Relaxed point defects in CdRh2O4 (Fd-3m)

Each is one defect in a periodic cell, named by the atoms that it adds and removes. Nearby atoms may have rearranged, and its site needn't be the most stable one. Unless it was free, the lattice is the bulk crystal's, which may come from another functional.

O in place of one Rh atom (Cd12O49Rh23, charge -4, atomic moments summing to 0.9 μB), loosely relaxed in r2SCAN:
84
Lattice="-8.7956 -4.3978 4.3978 -4.3978 4.3978 8.7956 -4.3978 8.7956 -4.3978" pbc="T T T"
Rh -4.28 6.72 -2.097
O -6.343 6.816 -2.05
O -3.959 4.836 -1.721
O -10.779 4.317 -0.241
Rh -8.735 4.402 -0.168
O -6.497 8.67 -0.159
O -4.561 6.822 -0.055
Rh -2.148 2.238 -0.002
O -8.599 6.465 -0.032
Rh -6.579 6.614 -0.037
O -4.205 2.087 0.139
O -6.683 4.546 0.054
Cd -7.702 1.159 1.039
Cd -12.076 5.444 1.061
Cd -7.823 9.812 1.197
O -8.57 4.421 1.792
O -4.224 0.194 2.002
O -2.328 2.087 2.037
O -6.807 6.399 1.979
O -11.007 2.203 2.128
Rh -6.574 4.38 2.126
Rh -8.868 6.431 2.076
Rh -2.184 0.052 2.189
Rh -4.365 2.229 2.179
O -9.025 8.43 2.247
Rh -11.005 8.742 2.195
O -8.802 -0.156 2.335
Rh -10.87 0.131 2.283
O -6.401 2.352 2.337
O -4.526 4.266 2.347
O -13.372 4.375 2.399
O -10.895 6.704 2.389
Cd -5.496 -1.058 3.234
Cd -9.788 3.512 3.395
Cd -5.703 7.702 3.352
O -9.101 5.637 3.816
O -11.365 8.535 4.13
O -8.886 -2.022 4.219
O -4.523 2.382 4.232
O -6.453 4.297 4.208
O -10.699 -0.141 4.317
Rh -8.7 0.023 4.379
Rh -6.561 2.24 4.387
Rh -13.256 4.429 4.446
Rh -4.416 4.426 4.374
O -6.655 0.199 4.528
O -8.595 2.062 4.542
O -13.109 6.421 4.516
Rh -10.973 6.642 4.53
O -11.26 4.551 4.656
O -6.512 9.1 4.701
O -8.519 11.218 4.719
Cd -12.088 1.079 5.407
O -9.357 7.445 5.375
Cd -7.792 5.836 5.476
Cd -11.981 9.971 5.518
O -8.639 0.211 6.39
O -6.725 2.03 6.433
O -4.275 4.566 6.417
O -13.13 4.515 6.493
O -11.327 6.401 6.516
Rh -8.777 2.238 6.578
Rh -11.054 4.391 6.639
Rh -13.293 6.57 6.56
O -13.383 8.63 6.592
O -10.822 2.349 6.727
O -8.976 4.288 6.73
O -15.349 6.758 6.77
O -6.377 6.861 6.764
Cd -9.816 7.732 7.487
Cd -9.816 -1.032 7.685
Cd -5.463 3.239 7.718
O -8.939 2.39 8.631
O -13.32 6.773 8.566
O -10.812 4.241 8.673
Rh -10.987 2.206 8.764
Rh -8.778 4.437 8.766
Rh -15.359 6.675 8.843
O -11.173 0.166 8.898
O -13.047 2.069 8.914
O -6.733 4.586 8.925
O -11.128 2.039 10.791
Rh -11.02 0.003 10.938
Rh -13.16 2.223 10.967

Cd in place of one O atom (Cd13O47Rh24, charge +2), relaxed in r2SCAN:
84
Lattice="-8.7956 -4.3978 4.3978 -4.3978 4.3978 8.7956 -4.3978 8.7956 -4.3978" pbc="T T T"
Rh -4.356 6.653 -2.168
Rh -6.556 8.836 -2.183
O -6.39 6.801 -2.005
O -10.809 4.333 -0.086
O -4.511 6.812 -0.143
O -6.384 8.697 -0.149
Rh -2.193 2.23 -0.015
Rh -8.748 4.462 0.033
Rh -6.557 6.654 0.031
O -4.218 2.042 0.146
Cd -12.986 4.627 0.183
O -6.722 4.616 0.178
O -8.594 6.502 0.194
Cd -7.664 1.111 1.089
Cd -7.641 9.956 1.1
Cd -11.372 6.014 1.798
O -4.183 0.168 2.013
O -11.123 2.087 2.047
O -2.34 2.064 2.023
O -8.61 4.619 2.077
O -6.748 6.484 2.074
Rh -10.979 0.042 2.194
Rh -4.377 2.21 2.189
Rh -6.575 4.434 2.218
Rh -8.799 6.683 2.247
Rh -10.968 8.68 2.203
O -8.941 -0.144 2.343
O -6.414 2.395 2.337
O -4.535 4.249 2.388
O -13.257 4.334 2.359
O -8.946 8.692 2.365
Cd -5.443 -1.097 3.253
Cd -9.852 3.306 3.317
Cd -5.453 7.748 3.312
O -8.93 -2.05 4.244
O -10.83 -0.144 4.232
O -4.558 2.349 4.236
O -10.805 8.692 4.225
O -6.443 4.209 4.252
O -8.907 6.862 4.262
Rh -8.783 -0.017 4.39
Rh -6.601 2.153 4.353
Rh -4.4 4.393 4.417
Rh -13.136 4.461 4.422
Rh -10.922 6.684 4.373
Rh -8.77 8.886 4.401
O -6.743 0.1 4.531
O -8.641 1.999 4.531
O -8.629 10.975 4.541
O -11.092 4.619 4.559
O -12.975 6.502 4.576
O -6.736 9.026 4.55
Cd -12.083 1.112 5.509
Cd -7.678 5.511 5.493
Cd -12.07 9.955 5.53
O -6.831 1.877 6.34
O -8.64 0.101 6.43
O -12.991 4.616 6.447
O -11.095 6.483 6.422
O -8.622 9.026 6.434
O -4.248 4.545 6.517
Rh -8.818 2.153 6.571
Rh -10.952 4.432 6.595
Rh -13.137 6.654 6.612
Rh -15.355 8.835 6.615
O -8.918 4.209 6.73
O -6.433 6.794 6.741
O -10.834 2.394 6.758
O -15.174 6.801 6.779
O -13.32 8.697 6.785
Cd -5.699 3.115 7.475
Cd -9.915 -1.097 7.729
Cd -9.857 7.747 7.716
O -8.935 2.349 8.614
O -10.784 4.248 8.637
O -13.311 6.812 8.658
Rh -10.984 2.21 8.795
Rh -8.755 4.393 8.772
Rh -15.337 6.653 8.813
O -6.656 4.546 8.924
O -11.159 0.168 8.988
O -13.027 2.042 8.955
O -11.15 2.063 10.832
Rh -13.188 2.23 10.981

Cd in place of one O atom (Cd13O47Rh24, charge -2, atomic moments summing to 1.9 μB), loosely relaxed in r2SCAN:
84
Lattice="-8.7956 -4.3978 4.3978 -4.3978 4.3978 8.7956 -4.3978 8.7956 -4.3978" pbc="T T T"
Rh -4.371 6.621 -2.166
Rh -6.578 8.813 -2.159
O -6.411 6.777 -2.024
O -10.72 4.278 -0.126
O -4.504 6.78 -0.137
O -6.429 8.666 -0.118
Rh -2.189 2.227 0.012
Rh -8.713 4.423 0.008
Rh -6.536 6.62 0.023
O -8.554 6.467 0.144
O -4.221 2.037 0.185
O -6.651 4.595 0.167
Cd -12.914 4.681 0.276
Cd -7.671 1.119 1.108
Cd -7.695 9.919 1.134
Cd -11.401 6.159 1.788
O -8.55 4.564 2.044
O -6.564 6.43 2.035
O -4.224 0.153 2.071
O -11.124 2.064 2.065
O -2.338 2.055 2.059
Rh -10.984 0.023 2.206
Rh -4.373 2.196 2.212
Rh -6.529 4.417 2.195
Rh -8.822 6.623 2.208
Rh -10.995 8.741 2.195
O -8.95 -0.13 2.345
O -6.404 2.368 2.334
O -4.498 4.22 2.348
O -8.959 8.664 2.372
O -13.316 4.278 2.47
Cd -5.484 -1.102 3.343
Cd -9.9 3.398 3.289
Cd -5.475 7.704 3.344
O -10.846 -0.13 4.24
O -4.55 2.354 4.248
O -6.408 4.268 4.238
O -8.949 6.754 4.24
O -10.819 8.664 4.232
O -8.939 -1.941 4.251
Rh -8.806 0.062 4.385
Rh -6.607 2.229 4.365
Rh -4.367 4.399 4.407
Rh -10.981 6.623 4.367
Rh -8.783 8.81 4.407
O -6.766 0.203 4.519
O -8.653 2.129 4.538
Rh -13.181 4.423 4.476
O -11.145 4.563 4.639
O -13.047 6.466 4.637
O -6.738 8.974 4.574
O -8.628 10.842 4.562
Cd -12.083 1.119 5.519
Cd -7.7 5.502 5.491
Cd -12.056 9.919 5.496
O -8.671 0.203 6.425
O -6.839 2.082 6.352
O -4.223 4.557 6.434
O -13.023 4.595 6.538
O -8.617 8.974 6.452
Rh -8.825 2.229 6.583
O -11.156 6.429 6.625
Rh -15.349 8.813 6.612
Rh -10.994 4.417 6.661
Rh -13.167 6.621 6.654
O -10.857 2.368 6.786
O -8.952 4.268 6.783
O -15.214 6.777 6.779
O -6.433 6.776 6.757
O -13.309 8.666 6.761
Cd -5.619 3.166 7.572
Cd -9.847 -1.103 7.706
Cd -9.846 7.703 7.714
O -8.942 2.354 8.639
O -10.843 4.22 8.692
O -13.326 6.78 8.686
Rh -10.978 2.196 8.817
Rh -8.783 4.399 8.824
Rh -15.356 6.621 8.819
O -11.119 0.153 8.966
O -13.006 2.037 8.97
O -6.756 4.557 8.967
O -11.131 2.056 10.852
Rh -13.178 2.227 11.002

Cd in place of one O atom (Cd13O47Rh24, charge -4), loosely relaxed in r2SCAN:
84
Lattice="-8.7956 -4.3978 4.3978 -4.3978 4.3978 8.7956 -4.3978 8.7956 -4.3978" pbc="T T T"
Rh -4.361 6.624 -2.165
Rh -6.595 8.81 -2.162
O -6.401 6.775 -2.02
O -10.704 4.278 -0.162
O -4.494 6.8 -0.12
O -6.421 8.682 -0.106
Rh -2.201 2.232 -0.004
Rh -8.705 4.441 -0.004
Rh -6.531 6.633 0.023
O -8.552 6.487 0.13
O -4.25 2.029 0.169
O -6.642 4.606 0.159
Cd -12.897 4.689 0.27
Cd -7.661 1.116 1.091
Cd -7.676 9.948 1.128
Cd -11.385 6.189 1.768
O -2.369 2.047 2.042
O -8.563 4.597 2.036
O -6.613 6.435 2.038
O -4.26 0.137 2.055
O -11.111 2.07 2.057
Rh -10.97 0.029 2.201
Rh -4.393 2.185 2.196
Rh -6.54 4.418 2.187
Rh -8.834 6.665 2.191
Rh -10.962 8.77 2.219
O -8.934 -0.109 2.34
O -6.426 2.363 2.334
O -4.512 4.212 2.311
O -8.939 8.689 2.375
O -13.336 4.279 2.461
Cd -5.516 -1.125 3.33
Cd -9.897 3.41 3.27
Cd -5.469 7.704 3.311
O -8.948 -1.936 4.231
O -10.836 -0.108 4.238
O -4.549 2.348 4.239
O -6.414 4.27 4.229
O -8.944 6.761 4.227
O -10.796 8.692 4.238
Rh -10.98 6.67 4.328
Rh -8.795 0.061 4.381
Rh -6.602 2.226 4.362
Rh -4.364 4.397 4.372
Rh -8.759 8.813 4.411
O -6.751 0.193 4.534
O -8.648 2.133 4.526
Rh -13.172 4.442 4.46
O -11.132 4.6 4.6
O -13.04 6.489 4.609
O -6.721 8.962 4.564
O -8.606 10.824 4.561
Cd -12.084 1.117 5.513
Cd -7.685 5.517 5.485
Cd -12.045 9.954 5.495
O -8.644 0.194 6.426
O -6.816 2.04 6.357
O -4.21 4.562 6.381
O -8.605 8.963 6.449
O -13.01 4.609 6.52
O -11.13 6.437 6.539
Rh -8.812 2.228 6.571
Rh -10.983 4.42 6.626
Rh -13.146 6.635 6.632
Rh -15.333 8.81 6.578
O -10.84 2.364 6.749
O -6.433 6.785 6.742
O -13.277 8.683 6.747
O -8.942 4.271 6.758
O -15.189 6.776 6.767
Cd -5.603 3.191 7.571
Cd -9.851 -1.124 7.657
Cd -9.859 7.699 7.695
O -8.937 2.349 8.623
O -10.864 4.216 8.657
O -13.285 6.798 8.669
Rh -10.98 2.189 8.782
Rh -8.802 4.396 8.808
Rh -15.331 6.624 8.808
O -11.118 0.141 8.916
O -13.006 2.03 8.928
O -6.795 4.562 8.963
O -11.132 2.049 10.806
Rh -13.179 2.232 10.977

Cd in place of one O atom (Cd13O47Rh24, charge +1, atomic moments summing to 0.8 μB), loosely relaxed in r2SCAN:
84
Lattice="-8.7956 -4.3978 4.3978 -4.3978 4.3978 8.7956 -4.3978 8.7956 -4.3978" pbc="T T T"
Rh -4.371 6.63 -2.163
Rh -6.588 8.814 -2.178
O -6.409 6.778 -2.005
O -10.777 4.27 -0.166
O -4.521 6.799 -0.135
O -6.4 8.681 -0.141
Rh -2.205 2.23 -0.017
Rh -8.747 4.45 0.023
Rh -6.563 6.642 0.033
O -4.239 2.036 0.153
O -6.713 4.609 0.178
O -8.598 6.497 0.193
Cd -12.905 4.696 0.264
Cd -7.664 1.11 1.09
Cd -7.65 9.952 1.089
Cd -11.354 6.127 1.818
O -4.229 0.163 2.02
O -11.126 2.074 2.045
O -2.358 2.051 2.027
O -8.606 4.619 2.071
O -6.726 6.474 2.066
Rh -10.972 0.035 2.199
Rh -4.391 2.206 2.188
Rh -6.575 4.431 2.212
Rh -10.939 8.73 2.231
O -8.936 -0.138 2.344
O -6.426 2.391 2.335
Rh -8.781 6.692 2.259
O -4.535 4.244 2.371
O -13.336 4.271 2.392
O -8.922 8.701 2.387
Cd -5.476 -1.109 3.277
Cd -9.872 3.328 3.298
Cd -5.452 7.739 3.307
O -8.97 -2.016 4.202
O -10.828 -0.137 4.235
O -4.559 2.352 4.236
O -6.437 4.229 4.246
O -10.783 8.701 4.249
O -8.901 6.852 4.269
Rh -8.781 0.004 4.391
Rh -6.602 2.177 4.357
Rh -4.392 4.394 4.402
Rh -13.148 4.45 4.422
Rh -10.911 6.692 4.391
Rh -8.753 8.875 4.417
O -6.734 0.133 4.548
O -8.64 2.033 4.532
O -11.099 4.62 4.565
O -12.977 6.497 4.572
O -6.724 8.994 4.561
O -8.617 10.945 4.553
Cd -12.082 1.11 5.508
Cd -7.673 5.505 5.498
Cd -12.082 9.951 5.52
O -8.623 0.133 6.437
O -6.819 1.959 6.352
O -11.104 6.474 6.446
O -8.61 8.994 6.446
O -12.992 4.609 6.457
O -4.236 4.55 6.482
Rh -8.814 2.177 6.57
Rh -10.959 4.431 6.596
Rh -13.137 6.642 6.608
Rh -15.349 8.813 6.583
O -10.836 2.391 6.746
O -8.925 4.229 6.734
O -6.435 6.79 6.738
O -15.175 6.778 6.762
O -13.312 8.681 6.77
Cd -5.646 3.154 7.525
Cd -9.893 -1.109 7.695
Cd -9.864 7.74 7.718
O -8.936 2.353 8.613
O -10.801 4.243 8.637
O -13.304 6.799 8.65
Rh -10.984 2.206 8.782
Rh -8.77 4.394 8.779
Rh -15.333 6.631 8.801
O -11.152 0.163 8.943
O -13.019 2.036 8.933
O -6.689 4.551 8.935
O -11.145 2.05 10.814
Rh -13.19 2.229 10.966

Cd in place of one O atom (Cd13O47Rh24, charge -1, atomic moments summing to 2.7 μB), loosely relaxed in r2SCAN:
84
Lattice="-8.7956 -4.3978 4.3978 -4.3978 4.3978 8.7956 -4.3978 8.7956 -4.3978" pbc="T T T"
Rh -4.37 6.626 -2.159
Rh -6.579 8.812 -2.16
O -6.409 6.779 -2.015
O -10.76 4.279 -0.13
O -4.498 6.789 -0.134
O -6.409 8.669 -0.122
Rh -2.199 2.225 0.004
Rh -8.726 4.437 0.027
Rh -6.534 6.624 0.032
O -4.226 2.028 0.179
O -6.681 4.596 0.175
O -8.555 6.479 0.16
Cd -12.909 4.689 0.281
Cd -7.666 1.108 1.101
Cd -7.673 9.928 1.12
Cd -11.372 6.148 1.817
O -6.572 6.43 2.045
O -4.221 0.149 2.051
O -11.124 2.07 2.065
O -2.344 2.052 2.051
O -8.56 4.589 2.065
Rh -10.986 0.027 2.204
Rh -4.381 2.191 2.21
Rh -6.54 4.416 2.208
Rh -8.811 6.662 2.219
Rh -10.991 8.745 2.2
O -8.95 -0.138 2.346
O -6.412 2.363 2.338
O -4.506 4.218 2.378
O -13.319 4.279 2.429
O -8.962 8.7 2.371
Cd -5.475 -1.11 3.323
Cd -9.888 3.379 3.301
Cd -5.469 7.716 3.339
O -8.955 -1.992 4.235
O -10.845 -0.138 4.241
O -6.425 4.246 4.249
O -10.819 8.7 4.229
O -4.562 2.345 4.251
O -8.936 6.816 4.252
Rh -8.803 0.03 4.388
Rh -6.614 2.201 4.362
Rh -4.384 4.388 4.42
Rh -10.97 6.662 4.378
Rh -8.785 8.85 4.405
O -6.765 0.17 4.523
O -8.659 2.073 4.533
Rh -13.162 4.436 4.463
O -11.124 4.589 4.63
O -13.03 6.479 4.635
O -6.742 8.987 4.569
O -8.628 10.917 4.562
Cd -12.09 1.108 5.524
Cd -7.708 5.514 5.482
Cd -12.069 9.928 5.518
O -6.843 2.023 6.348
O -8.668 0.169 6.426
O -8.62 8.987 6.447
O -13.014 4.595 6.508
O -4.229 4.551 6.484
Rh -8.829 2.201 6.578
O -11.144 6.43 6.617
Rh -15.35 8.812 6.611
Rh -10.981 4.416 6.65
Rh -13.157 6.624 6.656
O -10.853 2.363 6.779
O -8.941 4.246 6.766
O -15.205 6.779 6.781
O -6.44 6.779 6.751
O -13.312 8.669 6.78
Cd -5.643 3.148 7.547
Cd -9.867 -1.11 7.715
Cd -9.85 7.716 7.721
O -8.94 2.345 8.629
O -10.813 4.218 8.685
O -13.322 6.789 8.691
Rh -10.981 2.191 8.811
Rh -8.771 4.387 8.808
Rh -15.348 6.626 8.819
O -11.14 0.149 8.969
O -13.012 2.029 8.965
O -6.707 4.551 8.961
O -11.14 2.052 10.847
Rh -13.187 2.225 10.992

Cd in place of one O atom (Cd13O47Rh24, charge -3, atomic moments summing to 2.8 μB), loosely relaxed in r2SCAN:
84
Lattice="-8.7956 -4.3978 4.3978 -4.3978 4.3978 8.7956 -4.3978 8.7956 -4.3978" pbc="T T T"
Rh -4.378 6.613 -2.181
Rh -6.589 8.814 -2.163
O -6.424 6.776 -2.034
O -10.713 4.265 -0.168
O -4.51 6.784 -0.138
O -6.434 8.67 -0.116
Rh -2.185 2.238 0.003
Rh -8.715 4.426 -0.014
Rh -6.542 6.625 0.008
O -6.651 4.598 0.145
O -8.56 6.47 0.133
O -4.225 2.048 0.174
Cd -12.891 4.693 0.279
Cd -7.672 1.134 1.103
Cd -7.708 9.924 1.13
Cd -11.371 6.177 1.799
O -11.13 2.062 2.041
O -8.547 4.557 2.025
O -6.589 6.442 2.023
O -4.243 0.161 2.067
O -2.337 2.06 2.054
Rh -10.977 0.025 2.194
Rh -4.37 2.204 2.199
Rh -6.527 4.424 2.172
Rh -8.813 6.611 2.204
Rh -10.977 8.75 2.194
O -8.942 -0.11 2.337
O -6.4 2.378 2.316
O -4.495 4.231 2.308
O -8.939 8.638 2.365
O -13.338 4.265 2.456
Cd -5.497 -1.097 3.347
Cd -9.911 3.402 3.259
Cd -5.469 7.702 3.323
O -8.937 -1.928 4.235
O -10.835 -0.11 4.229
O -4.543 2.367 4.234
O -6.394 4.289 4.209
O -8.931 6.715 4.239
O -10.805 8.637 4.232
Rh -8.795 0.076 4.377
Rh -6.602 2.252 4.353
Rh -4.35 4.412 4.372
Rh -10.965 6.61 4.356
Rh -8.768 8.784 4.402
O -6.754 0.231 4.516
O -8.65 2.15 4.522
Rh -13.184 4.426 4.455
O -8.623 10.799 4.547
O -11.145 4.557 4.624
O -13.036 6.47 4.61
O -6.727 8.96 4.56
Cd -12.069 1.134 5.499
Cd -7.67 5.484 5.501
Cd -12.041 9.924 5.463
O -6.838 2.168 6.334
O -8.654 0.23 6.417
O -4.205 4.569 6.381
O -8.612 8.96 6.443
O -13.026 4.598 6.518
Rh -8.818 2.251 6.57
Rh -11 4.425 6.645
O -11.148 6.442 6.579
Rh -13.163 6.624 6.628
Rh -15.334 8.814 6.582
O -15.205 6.776 6.747
O -6.423 6.779 6.75
O -13.287 8.67 6.736
O -10.856 2.378 6.771
O -8.962 4.289 6.777
Cd -5.593 3.212 7.579
Cd -9.824 -1.097 7.674
Cd -9.848 7.701 7.701
O -8.938 2.367 8.629
O -10.864 4.231 8.677
O -13.308 6.784 8.66
Rh -10.974 2.205 8.801
Rh -8.799 4.412 8.82
Rh -15.35 6.613 8.794
O -11.104 0.161 8.928
O -12.999 2.047 8.947
O -6.79 4.569 8.966
O -11.119 2.06 10.834
Rh -13.169 2.238 10.987

Cd in place of one Rh atom (Cd13O48Rh23, charge -1), relaxed in r2SCAN:
84
Lattice="-8.7956 -4.3978 4.3978 -4.3978 4.3978 8.7956 -4.3978 8.7956 -4.3978" pbc="T T T"
Rh -4.362 6.632 -2.155
O -6.413 6.754 -2.038
O -10.813 4.268 -0.172
O -6.447 8.64 -0.157
O -4.558 6.762 -0.115
Rh -2.199 2.199 0.003
Rh -8.778 4.398 -0.017
Rh -6.595 6.597 0
O -8.631 6.433 0.114
O -4.24 2.035 0.161
O -6.744 4.554 0.157
Cd -7.697 1.096 1.097
Cd -12.126 5.455 1.065
Cd -7.696 9.903 1.106
O -4.242 0.158 2.039
O -2.357 2.038 2.042
O -8.622 4.527 2.018
O -6.777 6.438 2.038
O -11.107 2.081 2.084
Rh -10.952 0.032 2.239
Rh -2.199 0 2.2
Rh -4.395 2.199 2.199
Rh -6.593 4.397 2.197
Rh -8.827 6.56 2.155
O -9.014 8.58 2.16
O -10.877 6.715 2.314
O -8.912 -0.165 2.365
O -6.433 2.359 2.354
O -4.55 4.24 2.357
O -13.363 4.268 2.378
Cd -5.493 -1.096 3.3
Cd -9.858 3.343 3.333
Cd -5.501 7.688 3.299
O -8.956 -2.039 4.234
O -4.551 2.363 4.236
O -6.429 4.242 4.243
O -9.014 6.545 4.177
O -11.033 8.581 4.178
O -10.825 -0.165 4.278
Rh -8.792 0 4.397
Rh -6.591 2.199 4.394
Rh -13.209 4.398 4.413
Rh -4.393 4.398 4.394
Rh -11.037 6.561 4.364
Cd -8.794 8.792 4.401
O -6.76 0.165 4.517
O -8.63 2.04 4.56
O -11.174 4.528 4.569
O -13.078 6.433 4.56
O -6.554 9.011 4.618
O -8.573 11.041 4.618
Cd -12.094 1.096 5.494
Cd -7.689 5.502 5.502
Cd -12.087 9.904 5.496
O -8.674 0.166 6.429
O -6.755 2.02 6.435
O -13.035 4.554 6.447
O -4.241 4.554 6.431
O -11.153 6.439 6.414
Rh -6.634 -0.031 6.557
Rh -8.796 2.199 6.599
Rh -10.995 4.398 6.599
Rh -13.192 6.597 6.597
O -8.573 9.011 6.64
O -13.348 8.64 6.745
O -10.836 2.359 6.757
O -8.949 4.242 6.761
O -15.23 6.755 6.779
O -6.433 6.776 6.757
Cd -9.89 -1.095 7.697
Cd -5.498 3.291 7.692
Cd -9.893 7.687 7.691
O -8.954 2.363 8.639
O -10.833 4.24 8.642
O -13.305 6.762 8.633
Rh -10.992 2.199 8.795
Rh -8.796 4.398 8.797
Rh -15.346 6.632 8.829
O -11.151 0.158 8.949
O -6.76 4.553 8.95
O -13.03 2.036 8.95
O -11.148 2.039 10.833
Rh -10.991 0.001 10.992
Rh -13.188 2.199 10.991

Rh in place of one O atom (Cd12O47Rh25, charge +1, atomic moments summing to 2 μB), loosely relaxed in r2SCAN:
84
Lattice="-8.7956 -4.3978 4.3978 -4.3978 4.3978 8.7956 -4.3978 8.7956 -4.3978" pbc="T T T"
Rh -4.403 6.581 -2.21
Rh -6.597 8.796 -2.185
O -6.443 6.751 -2.046
O -10.786 4.203 -0.198
O -4.524 6.754 -0.177
O -6.42 8.631 -0.15
Rh -2.202 2.236 -0.011
Rh -8.75 4.393 -0.009
Rh -6.553 6.595 -0.008
O -6.723 4.563 0.149
O -8.579 6.44 0.136
O -4.222 2.047 0.179
Cd -12.571 5.034 0.597
Cd -7.665 1.123 1.095
Cd -7.688 9.903 1.08
O -4.228 0.169 2.047
O -2.329 2.048 2.039
O -11.161 2.054 2.011
O -8.569 4.556 2.032
O -6.61 6.441 2.023
Rh -11.035 6.543 2.133
Rh -4.373 2.208 2.208
Rh -6.538 4.411 2.187
Rh -8.717 6.589 2.167
O -8.96 -0.124 2.329
O -6.407 2.376 2.343
O -8.982 8.62 2.314
O -13.369 4.203 2.383
O -4.508 4.243 2.366
Cd -5.486 -1.088 3.308
Cd -9.911 3.327 3.257
Cd -5.455 7.716 3.33
O -8.978 -1.972 4.193
O -10.841 -0.124 4.211
O -4.554 2.374 4.247
O -6.405 4.282 4.221
O -8.971 6.748 4.199
O -10.857 8.62 4.188
Rh -8.805 0.062 4.366
Rh -6.595 2.253 4.37
Rh -13.18 4.394 4.419
Rh -4.368 4.413 4.398
Rh -8.812 8.791 4.359
O -6.761 0.225 4.518
O -8.645 2.096 4.527
Rh -11.003 6.587 4.452
O -6.781 8.946 4.532
O -8.646 10.843 4.526
O -11.139 4.555 4.6
O -13.035 6.44 4.591
Cd -12.075 1.123 5.506
Cd -7.686 5.503 5.486
Cd -12.091 9.902 5.483
O -8.653 0.224 6.41
O -6.781 2.168 6.391
O -13.023 4.563 6.446
O -8.639 8.946 6.39
O -4.208 4.583 6.457
Rh -6.619 0.07 6.551
Rh -8.802 2.252 6.577
Rh -10.985 4.411 6.632
O -11.148 6.441 6.559
Rh -13.18 6.596 6.617
Rh -15.354 8.796 6.575
Rh -6.602 8.809 6.569
O -15.217 6.752 6.729
O -6.436 6.777 6.736
O -10.828 2.376 6.765
O -8.951 4.282 6.766
O -13.32 8.631 6.751
Cd -9.867 -1.087 7.685
Cd -5.52 3.298 7.651
Cd -9.841 7.715 7.715
O -8.925 2.374 8.618
O -13.349 6.754 8.646
O -10.806 4.243 8.663
Rh -10.964 2.208 8.799
Rh -8.774 4.413 8.803
Rh -15.383 6.581 8.769
O -11.125 0.169 8.944
O -12.994 2.047 8.951
O -6.715 4.583 8.962
O -11.132 2.048 10.844
Rh -13.182 2.235 10.97

Rh in place of one O atom (Cd12O47Rh25, charge -1), relaxed in r2SCAN:
84
Lattice="-8.7956 -4.3978 4.3978 -4.3978 4.3978 8.7956 -4.3978 8.7956 -4.3978" pbc="T T T"
Rh -4.408 6.574 -2.223
Rh -6.605 8.785 -2.186
O -6.452 6.741 -2.073
O -10.79 4.181 -0.218
O -4.504 6.745 -0.193
O -6.425 8.615 -0.156
Rh -2.207 2.235 -0.011
Rh -8.745 4.385 -0.014
Rh -6.532 6.576 -0.029
O -6.704 4.542 0.125
O -8.542 6.426 0.109
O -4.231 2.041 0.193
Cd -12.483 5.128 0.687
Cd -7.669 1.127 1.101
Cd -7.704 9.875 1.08
O -2.322 2.046 2.047
O -11.159 2.054 2.011
O -8.524 4.534 2.018
O -6.512 6.408 1.984
O -4.247 0.153 2.067
Rh -4.367 2.196 2.217
Rh -6.507 4.399 2.163
Rh -11.008 6.587 2.151
Rh -8.693 6.58 2.159
O -8.966 -0.124 2.32
O -6.399 2.359 2.334
O -8.98 8.625 2.312
O -13.392 4.181 2.376
O -4.475 4.228 2.362
Cd -9.933 3.396 3.235
Cd -5.475 7.693 3.338
Cd -5.507 -1.097 3.37
O -9.001 -1.957 4.176
O -10.855 -0.123 4.208
O -6.388 4.316 4.202
O -8.966 6.743 4.203
O -10.859 8.625 4.187
O -4.555 2.375 4.252
Rh -8.815 0.083 4.359
Rh -6.606 2.288 4.363
Rh -13.184 4.387 4.419
Rh -4.353 4.412 4.392
Rh -8.82 8.779 4.352
O -6.778 0.279 4.496
O -8.665 2.136 4.508
Rh -11.011 6.581 4.472
O -6.78 8.933 4.535
O -8.652 10.837 4.518
O -11.151 4.536 4.642
O -13.06 6.428 4.624
Cd -12.075 1.128 5.505
Cd -7.704 5.502 5.469
Cd -12.091 9.873 5.463
O -8.674 0.278 6.395
O -6.804 2.288 6.371
O -4.205 4.585 6.446
O -8.638 8.934 6.391
Rh -6.627 0.109 6.544
O -13.045 4.542 6.459
Rh -8.811 2.287 6.566
O -11.185 6.41 6.647
Rh -13.199 6.576 6.634
Rh -15.355 8.786 6.569
Rh -6.606 8.807 6.567
Rh -11.008 4.401 6.659
O -15.241 6.742 6.719
O -6.444 6.772 6.73
O -13.325 8.615 6.744
O -10.84 2.359 6.775
O -8.97 4.317 6.784
Cd -9.804 -1.096 7.664
Cd -5.504 3.319 7.67
Cd -9.834 7.69 7.692
O -8.922 2.375 8.616
O -10.815 4.23 8.693
O -13.361 6.742 8.664
Rh -10.957 2.197 8.806
Rh -8.784 4.411 8.819
Rh -15.392 6.573 8.763
O -11.106 0.155 8.928
O -12.982 2.042 8.946
O -6.731 4.586 8.966
O -11.127 2.047 10.853
Rh -13.185 2.235 10.969
